Relaxed surfaces of Cu3AsSeS3 (Cm)

Miller indices refer to the conventional cell with roughly a = 7.6 Å, b = 7.6 Å, c = 6.6 Å, beta = 125.4°. A slab's termination, or an adsorbate's site, needn't be the most stable one. Unless it was free, the lattice is the bulk crystal's, which may come from another functional.

A (021) slab (3 As, 9 Cu, 9 S and 3 Se atoms), relaxed in r2SCAN with the first 8 atoms held:
24
Lattice="6.5081 0 0 -0.0357 7.5745 0 0 0 21.1141" pbc="T T F"
Cu 4.313 3.793 10.146
Cu 1.226 5.751 10.137
As 4.376 0.125 10.178
Cu 1.118 1.963 10.316
S 2.213 0.075 10.919
S 5.45 1.975 10.943
S 2.167 3.862 10.959
Se 5.481 5.751 10.977
S 4.341 0.029 6.904
As 0.018 3.908 6.861
Cu 3.455 1.952 7.38
Cu 3.305 5.734 7.407
Cu 6.415 7.52 7.41
Se 1.139 1.968 7.862
S 4.442 3.871 7.87
S 1.119 5.697 7.856
Cu 2.108 0.02 13.239
Cu 5.604 1.938 13.246
As 2.206 3.892 13.243
Cu 5.468 5.738 13.403
S 0.005 0.048 13.879
S 0.088 3.846 13.954
S 3.237 5.722 13.959
Se 3.32 1.967 14.084

A (021) slab (3 As, 9 Cu, 9 S and 3 Se atoms), relaxed in r2SCAN with the first 12 atoms held:
24
Lattice="6.5081 0 0 -0.0357 7.5745 0 0 0 21.1141" pbc="T T F"
As 0.018 3.908 5.611
S 4.341 0.029 5.654
Cu 3.455 1.952 6.13
Cu 3.305 5.734 6.157
Cu 6.415 7.52 6.16
Se 1.139 1.968 6.612
S 4.442 3.871 6.62
S 1.119 5.697 6.606
As 4.376 0.125 8.928
Cu 4.313 3.793 8.896
Cu 1.226 5.751 8.887
Cu 1.118 1.963 9.066
S 2.182 3.848 9.697
S 2.255 0.07 9.774
S 5.443 1.947 9.789
Se 5.479 5.758 9.8
As 2.221 3.878 11.997
Cu 2.128 0.006 12.078
Cu 5.614 1.912 12.072
Cu 5.478 5.729 12.209
S 0.023 0.028 12.704
S 0.109 3.834 12.73
S 3.248 5.694 12.758
Se 3.326 1.969 12.892

A (021) slab with H added as an adsorbate (3 As, 9 Cu, 1 H, 9 S and 3 Se atoms), relaxed in r2SCAN with the first 12 atoms held:
25
Lattice="6.5081 0 0 -0.0357 7.5745 0 0 0 21.1141" pbc="T T F"
As 0.018 3.908 5.611
S 4.341 0.029 5.654
Cu 3.455 1.952 6.13
Cu 3.305 5.734 6.157
Cu 6.415 7.52 6.16
Se 1.139 1.968 6.612
S 4.442 3.871 6.62
S 1.119 5.697 6.606
As 4.376 0.125 8.928
Cu 4.313 3.793 8.896
Cu 1.226 5.751 8.887
Cu 1.118 1.963 9.066
S 2.258 0.073 9.747
S 2.179 3.852 9.699
S 5.438 1.961 9.776
Se 5.475 5.75 9.789
Cu 2.208 0.011 12.04
As 2.194 3.896 12.003
Cu 5.518 2.032 12.063
Cu 5.392 5.668 12.217
S 0 0.063 12.671
S 0.095 3.861 12.754
S 3.226 5.711 12.78
Se 3.292 1.994 12.911
H 0.139 0.148 14.007

A (021) slab with H added as an adsorbate (3 As, 9 Cu, 1 H, 9 S and 3 Se atoms), relaxed in r2SCAN with the first 12 atoms held:
25
Lattice="6.5081 0 0 -0.0357 7.5745 0 0 0 21.1141" pbc="T T F"
Se 3.32 1.967 5.78
S 0.088 3.846 5.91
S 3.237 5.722 5.905
S 0.005 0.048 5.985
Cu 5.468 5.738 6.461
Cu 2.108 0.02 6.625
Cu 5.604 1.938 6.619
As 2.206 3.892 6.621
S 2.213 0.075 8.945
S 5.45 1.975 8.921
S 2.167 3.862 8.905
Se 5.481 5.751 8.887
Cu 1.108 1.96 9.612
Cu 4.328 3.797 9.687
As 4.355 0.147 9.81
Cu 1.209 5.767 9.751
Se 1.151 1.945 12.035
S 4.47 3.857 11.997
S 1.122 5.691 12.026
Cu 3.469 1.97 12.549
Cu 3.297 5.669 12.516
Cu 6.456 7.511 12.517
As 0.032 3.899 13.006
S 4.35 0.004 13.205
H 4.309 7.552 14.553

A (021) slab with CH3 added as an adsorbate (3 As, 1 C, 9 Cu, 3 H, 9 S and 3 Se atoms), relaxed in r2SCAN with the first 12 atoms held:
28
Lattice="6.5081 0 0 -0.0357 7.5745 0 0 0 21.1141" pbc="T T F"
As 0.018 3.908 5.611
S 4.341 0.029 5.654
Cu 3.455 1.952 6.13
Cu 3.305 5.734 6.157
Cu 6.415 7.52 6.16
Se 1.139 1.968 6.612
S 4.442 3.871 6.62
S 1.119 5.697 6.606
As 4.376 0.125 8.928
Cu 4.313 3.793 8.896
Cu 1.226 5.751 8.887
Cu 1.118 1.963 9.066
S 2.253 0.072 9.746
S 2.179 3.852 9.701
S 5.44 1.96 9.778
Se 5.476 5.751 9.79
Cu 2.188 0.009 12.035
As 2.197 3.897 12.003
Cu 5.541 2.001 12.063
Cu 5.412 5.691 12.213
S 0.01 0.058 12.732
S 0.099 3.857 12.757
S 3.231 5.715 12.78
Se 3.297 1.987 12.899
C 0.168 0.128 14.547
H 0.693 1.042 14.815
H 0.695 6.834 14.881
H 5.683 0.123 14.989

A (021) slab with CH3 added as an adsorbate (3 As, 1 C, 9 Cu, 3 H, 9 S and 3 Se atoms), relaxed in r2SCAN with the first 12 atoms held:
28
Lattice="6.5081 0 0 -0.0357 7.5745 0 0 0 21.1141" pbc="T T F"
Se 3.32 1.967 5.78
S 0.088 3.846 5.91
S 3.237 5.722 5.905
S 0.005 0.048 5.985
Cu 5.468 5.738 6.461
Cu 2.108 0.02 6.625
Cu 5.604 1.938 6.619
As 2.206 3.892 6.621
S 2.213 0.075 8.945
S 5.45 1.975 8.921
S 2.167 3.862 8.905
Se 5.481 5.751 8.887
Cu 1.107 1.96 9.613
Cu 4.328 3.797 9.682
As 4.354 0.148 9.817
Cu 1.208 5.768 9.75
Se 1.152 1.937 12.038
S 4.465 3.852 11.988
S 1.122 5.69 12.024
Cu 3.486 1.938 12.489
Cu 3.308 5.689 12.465
Cu 6.434 7.505 12.486
As 0.028 3.895 12.996
S 4.313 7.572 13.197
C 4.262 7.543 15.022
H 3.259 0.007 15.346
H 4.838 0.83 15.407
H 4.727 6.625 15.376

A (021) slab (3 As, 9 Cu, 9 S and 3 Se atoms), relaxed in HSE06+D4 with the first 12 atoms held:
24
Lattice="6.5081 0 0 -0.0357 7.5745 0 0 0 21.1141" pbc="T T F"
As 0.018 3.908 5.611
S 4.341 0.029 5.654
Cu 3.455 1.952 6.13
Cu 3.305 5.734 6.157
Cu 6.415 7.52 6.16
Se 1.139 1.968 6.612
S 4.442 3.871 6.62
S 1.119 5.697 6.606
As 4.376 0.125 8.928
Cu 4.313 3.793 8.896
Cu 1.226 5.751 8.887
Cu 1.118 1.963 9.066
S 2.299 0.064 9.722
S 5.413 1.918 9.727
S 2.174 3.843 9.714
Se 5.479 5.805 9.79
As 2.199 3.814 11.941
Cu 5.608 1.836 12.006
Cu 2.074 7.542 12.017
Cu 5.427 5.59 12.177
S 6.448 7.485 12.535
S 0.117 3.73 12.683
S 3.183 5.59 12.744
Se 3.291 1.924 12.821

A (021) slab with H added as an adsorbate (3 As, 9 Cu, 1 H, 9 S and 3 Se atoms), relaxed in HSE06+D4 with the first 12 atoms held:
25
Lattice="6.5081 0 0 -0.0357 7.5745 0 0 0 21.1141" pbc="T T F"
As 0.018 3.908 5.611
S 4.341 0.029 5.654
Cu 3.455 1.952 6.13
Cu 3.305 5.734 6.157
Cu 6.415 7.52 6.16
Se 1.139 1.968 6.612
S 4.442 3.871 6.62
S 1.119 5.697 6.606
As 4.376 0.125 8.928
Cu 4.313 3.793 8.896
Cu 1.226 5.751 8.887
Cu 1.118 1.963 9.066
S 2.304 0.08 9.679
S 5.416 1.925 9.699
S 2.172 3.856 9.706
Se 5.457 5.794 9.73
As 2.178 3.899 11.937
Cu 2.164 0.009 11.975
Cu 5.486 2.026 11.998
Cu 5.362 5.673 12.168
S 6.472 0.065 12.607
S 0.099 3.864 12.642
S 3.18 5.689 12.717
Se 3.245 2.022 12.833
H 0.11 0.147 13.94

A (021) slab with CH3 added as an adsorbate (3 As, 1 C, 9 Cu, 3 H, 9 S and 3 Se atoms), relaxed in HSE06+D4 with the first 12 atoms held:
28
Lattice="6.5081 0 0 -0.0357 7.5745 0 0 0 21.1141" pbc="T T F"
As 0.018 3.908 5.611
S 4.341 0.029 5.654
Cu 3.455 1.952 6.13
Cu 3.305 5.734 6.157
Cu 6.415 7.52 6.16
Se 1.139 1.968 6.612
S 4.442 3.871 6.62
S 1.119 5.697 6.606
As 4.376 0.125 8.928
Cu 4.313 3.793 8.896
Cu 1.226 5.751 8.887
Cu 1.118 1.963 9.066
S 2.301 0.079 9.676
S 5.417 1.924 9.697
S 2.171 3.856 9.706
Se 5.459 5.794 9.729
As 2.184 3.891 11.933
Cu 2.155 0.007 11.967
Cu 5.513 1.999 11.992
Cu 5.383 5.684 12.16
S 0.107 3.856 12.649
S 6.487 0.057 12.657
S 3.188 5.684 12.709
Se 3.261 2.014 12.826
C 0.164 0.132 14.457
H 0.712 1.035 14.719
H 0.678 6.829 14.792
H 5.687 0.151 14.916
